Relaxed surfaces of ScNbO4 (P-421m)

Miller indices refer to the conventional cell with roughly a = 4.8 Å, c = 6.3 Å. A slab's termination, or an adsorbate's site, needn't be the most stable one. Unless it was free, the lattice is the bulk crystal's, which may come from another functional.

A (110) slab (8 Nb, 32 O and 8 Sc atoms), relaxed in r2SCAN:
48
Lattice="6.286 0 0 0 6.7281 0 0 0 27.703" pbc="T T F"
O 0.873 5.046 7.314
O 3.832 5.046 7.409
Nb 2.31 5.046 8.415
Sc 5.512 5.046 8.546
O 2.448 0.405 8.63
O 2.448 2.96 8.63
O 5.379 0.432 8.663
O 5.379 2.932 8.663
Sc 0.773 1.682 8.977
Nb 3.941 1.682 9.021
O 0.866 5.046 9.926
O 3.881 5.046 10.083
O 0.859 1.682 10.937
O 3.899 1.682 10.853
Sc 0.799 5.046 11.913
Nb 3.983 5.046 11.932
O 2.449 3.678 12.128
O 5.41 3.756 12.131
O 5.41 6.336 12.131
O 2.449 6.414 12.128
Sc 5.512 1.682 12.294
Nb 2.309 1.682 12.383
O 3.828 1.682 13.535
O 0.877 1.682 13.564
O 0.877 5.046 14.139
O 3.828 5.046 14.168
Nb 2.309 5.046 15.32
Sc 5.512 5.046 15.409
O 2.449 0.314 15.575
O 5.41 0.392 15.572
O 5.41 2.972 15.572
O 2.449 3.05 15.575
Sc 0.799 1.682 15.79
Nb 3.983 1.682 15.771
O 0.859 5.046 16.766
O 3.899 5.046 16.85
O 3.881 1.682 17.62
O 0.866 1.682 17.777
Sc 0.773 5.046 18.726
Nb 3.941 5.046 18.682
O 5.379 3.796 19.04
O 5.379 6.296 19.04
O 2.448 3.769 19.073
O 2.448 6.324 19.073
Sc 5.512 1.682 19.157
Nb 2.31 1.682 19.288
O 3.832 1.682 20.294
O 0.873 1.682 20.389

A (101) slab (6 Nb, 24 O and 6 Sc atoms), relaxed in r2SCAN:
36
Lattice="4.7575 0 0 0 7.8833 0 0 0 25.8051" pbc="T T F"
O 1.294 1.245 7.409
O 4.004 4.643 7.843
Sc 0.094 2.77 8.01
O 1.347 6.477 8.487
Nb 2.147 0.289 8.774
O 3.391 1.919 8.926
Nb 4.665 5.453 9.344
O 0.969 3.757 9.461
O 3.751 7.222 9.607
O 1.332 0.993 10.255
Sc 2.443 2.842 10.586
O 3.349 4.714 10.722
O 0.96 6.115 11.203
Sc 4.666 0.045 11.523
O 3.807 1.93 11.807
O 1.457 3.544 12.299
Nb 2.253 5.323 12.365
O 3.27 7.012 12.628
O 0.891 0.847 13.177
Nb 4.631 2.536 13.44
O 3.836 4.315 13.506
O 1.429 5.929 13.999
Sc 2.287 7.814 14.282
O 3.339 1.744 14.602
O 0.97 3.145 15.083
Sc 0.064 5.018 15.219
O 3.711 6.866 15.551
O 1.373 0.637 16.199
O 3.348 4.102 16.344
Nb 2.286 2.406 16.461
O 1.012 5.94 16.879
Nb 4.526 7.57 17.031
O 3.725 1.382 17.318
Sc 2.473 5.089 17.795
O 1.625 3.217 17.962
O 3.673 6.614 18.397

A (102) slab (8 Nb, 32 O and 8 Sc atoms), relaxed in r2SCAN:
48
Lattice="4.7575 0 0 0 11.4039 0 0 0 24.5304" pbc="T T F"
O 1.398 2.292 7.515
O 1.128 10.71 7.495
O 0.746 5.226 7.623
O 1.43 7.956 7.681
Sc 0.237 0.975 8.261
Sc 2.121 3.838 8.321
Nb 0.221 6.748 8.493
Nb 2.202 9.605 8.491
O 3.803 8.361 8.944
O 3.355 11.113 9.034
O 3.825 2.731 9.188
O 3.239 5.658 9.177
O 0.942 1.188 10.2
O 0.913 6.799 10.204
O 1.445 9.693 10.173
O 1.404 4.019 10.257
Nb 4.711 2.698 10.825
Sc 2.528 0.017 10.924
Nb 2.537 5.562 10.977
Sc 4.593 8.557 10.984
O 3.857 4.397 11.7
O 3.221 7.219 11.698
O 3.376 1.685 11.81
O 3.846 10.207 11.873
O 0.997 2.755 12.72
O 1.468 5.637 12.658
O 1.479 0.043 12.831
O 0.843 8.625 12.833
Sc 2.214 7.287 13.547
Sc 0.15 4.423 13.607
Nb 0.159 10.282 13.553
Nb 2.332 1.743 13.705
O 3.782 0.422 14.273
O 3.32 3.252 14.331
O 3.292 9.045 14.326
O 3.824 6.152 14.357
O 1.446 1.71 15.343
O 0.86 10.187 15.353
O 0.977 4.731 15.496
O 1.424 7.483 15.586
Nb 4.581 6.24 16.04
Nb 2.6 9.096 16.037
Sc 4.5 0.603 16.21
Sc 2.616 3.466 16.269
O 3.809 7.889 16.849
O 3.125 10.618 16.907
O 3.777 2.149 17.016
O 3.506 5.134 17.035

A (001) slab (4 Nb, 16 O and 4 Sc atoms), relaxed in r2SCAN:
24
Lattice="4.7575 0 0 0 4.7575 0 0 0 25.863" pbc="T T F"
O 3.34 0.961 7.469
O 1.417 3.796 7.469
Sc 0 2.379 7.699
Nb 2.379 0 8.734
O 0.975 1.403 9.078
O 3.782 3.354 9.078
O 3.362 0.983 10.461
O 1.395 3.774 10.461
Nb 0 2.379 10.75
Sc 2.379 0 11.995
O 0.914 1.465 12.112
O 3.844 3.293 12.112
O 3.293 0.914 13.751
O 1.465 3.844 13.751
Sc 0 2.379 13.868
Nb 2.379 0 15.113
O 0.983 1.395 15.402
O 3.774 3.362 15.402
O 3.354 0.975 16.785
O 1.403 3.782 16.785
Nb 0 2.379 17.129
Sc 2.379 0 18.164
O 0.961 1.417 18.394
O 3.796 3.34 18.394

A (100) slab (6 Nb, 24 O and 6 Sc atoms), relaxed in r2SCAN:
36
Lattice="4.7575 0 0 0 6.286 0 0 0 28.7106" pbc="T T F"
O 2.842 2.53 7.361
O 3.256 5.464 7.487
Sc 2.455 0.826 8.42
Nb 2.593 4.029 8.416
O 1.338 5.432 9.14
O 1.319 2.452 9.359
O 3.799 3.867 9.846
O 3.814 0.897 9.892
Sc 0.067 5.495 10.723
Nb 0.118 2.294 10.812
O 0.955 0.847 11.686
O 0.973 3.853 11.725
O 3.346 2.453 12.222
O 3.326 5.418 12.239
Sc 2.437 0.802 13.191
Nb 2.477 3.989 13.155
O 1.433 2.436 14.117
O 1.505 5.415 14.063
O 3.884 0.871 14.647
O 3.811 3.85 14.594
Sc 0.058 5.484 15.52
Nb 0.098 2.297 15.556
O 0.947 0.868 16.471
O 0.967 3.833 16.489
O 3.352 2.433 16.985
O 3.334 5.439 17.025
Nb 2.497 3.992 17.899
Sc 2.446 0.791 17.988
O 1.435 5.389 18.818
O 1.42 2.419 18.865
O 3.698 3.834 19.351
O 3.716 0.854 19.571
Nb 0.214 2.257 20.295
Sc 0.076 5.46 20.29
O 0.878 0.822 21.224
O 0.464 3.756 21.35

A (103) slab (12 Nb, 48 O and 12 Sc atoms), relaxed in r2SCAN:
72
Lattice="4.7575 0 0 0 15.5954 0 0 0 27.2298" pbc="T T F"
O 1.151 13.936 7.42
O 1.476 1.385 7.971
O 3.679 11.609 8.439
Nb 2.417 12.989 8.432
Sc 0.361 15.552 8.476
O 0.753 4.257 8.601
Sc 2.148 2.786 9.072
O 1.362 6.957 9.098
O 3.345 14.396 9.169
O 1.167 9.745 9.382
O 3.873 1.595 9.721
Nb 0.17 5.584 9.713
O 1.433 12.654 9.957
O 3.224 4.434 10.191
Nb 2.146 8.397 10.162
Sc 4.676 11.122 10.179
O 3.761 7.128 10.415
O 0.961 15.469 10.453
O 1.411 2.636 10.993
O 3.366 9.774 10.981
Sc 2.39 14.142 11.172
Nb 4.708 1.229 11.334
O 0.888 5.383 11.395
O 3.825 12.719 11.559
O 1.41 8.235 11.84
Nb 2.515 4.026 11.981
O 3.367 0.07 12.139
O 0.925 11.082 12.302
Sc 4.554 6.996 12.449
O 3.848 2.769 12.477
O 3.196 5.554 12.945
Sc 2.505 9.859 12.862
O 1.397 13.871 12.919
O 1.008 0.989 13.216
Nb 0.013 12.461 13.168
O 1.439 3.838 13.614
O 3.818 8.473 13.616
O 3.387 11.322 14.014
Nb 2.392 15.446 14.062
O 0.817 6.757 14.285
O 3.775 14.036 14.311
Sc 0.126 2.453 14.368
Sc 2.176 5.315 14.781
O 1.469 9.542 14.753
O 3.303 1.23 14.927
O 0.988 12.242 15.091
Nb 0.136 8.286 15.249
O 3.789 4.077 15.389
O 1.447 15.188 15.671
O 3.266 6.929 15.834
Nb 2.329 11.083 15.896
Sc 0.011 13.765 16.058
O 0.988 2.537 16.249
O 3.79 9.675 16.237
O 1.382 5.184 16.815
O 3.34 12.438 16.777
O 0.845 7.877 17.038
Sc 2.297 1.19 17.051
Nb 4.525 3.914 17.067
O 3.811 15.253 17.273
Nb 2.548 6.727 17.517
O 1.494 10.716 17.509
O 3.546 2.566 17.848
O 3.74 5.355 18.132
O 0.966 13.511 18.06
Sc 4.527 9.525 18.158
O 3.132 8.055 18.629
O 1.3 0.703 18.791
Sc 2.74 12.355 18.754
Nb 0.038 14.918 18.798
O 3.854 10.927 19.259
O 3.53 13.971 19.81
